Computed properties of Na4Ca2CTe2 (P4/mmm)

The formula and the starting structure were drawn at random, so another structure may well be more stable.

How was it computed?
We optimised the atoms and lattice with plane-wave PBEsol in our DFT code, keeping the symmetry. For comparison we relaxed it with the machine-learned potential PET-MAD-S 1.6 and r2SCAN (our DFT code).

Computing times, on virtual CPUs of a shared Intel Xeon (Granite Rapids) server
Method | k-points | One run
PBEsol (our DFT code) | 6×6×4 | 18 s on 1 CPU
r2SCAN (our DFT code) | 6×6×4 | 64 s on 1 CPU
HSE03 (VASP) | 3×3×2 | not given
PET-MAD-S 1.6 | n/a | under 1 s on 1 CPU
One run is the wall time to compute the 9-atom cell from scratch, at fixed geometry with those k-points, plus any analysis of its bands, orbitals and charges, which differs between methods.

The density of states is a broadened average over interpolated bands, and can be 20% or more from the value at the Fermi level itself. The formation energy's elemental references include diamond-cubic C.

What does the calculation predict?
Formation energy (eV/atom): PBEsol gives −0.286, PET-MAD-S 1.6 gives −0.434, r2SCAN gives −0.426
Volume per atom (Å³): PBEsol gives 27.95, PET-MAD-S 1.6 gives 28.90, r2SCAN gives 28.77
Bulk modulus (GPa): PBEsol gives 26, PET-MAD-S 1.6 gives 24, r2SCAN gives 26
Density of states at E_F (states/eV per atom): PBEsol gives 0.33, r2SCAN gives 0.25
Shear modulus (GPa): PBEsol gives 15, PET-MAD-S 1.6 gives 15, r2SCAN gives 16
Highest phonon at Γ (cm⁻¹): PBEsol gives 510, PET-MAD-S 1.6 gives 562

It has no band gap in PBEsol.

What is known of its stability?
At 0 K, PBEsol finds it unstable, with imaginary vibration at the zone centre (down to 47i cm⁻¹).

Where are the atoms?
Tetragonal, P4/mmm (No. 123), with a = 5.644 Å, c = 7.896 Å
C 1a (0, 0, 0)
Na 2h (1/2, 1/2, 0.310), 2f (0, 1/2, 0)
Ca 2g (0, 0, 0.297)
Te 2e (0, 1/2, 1/2)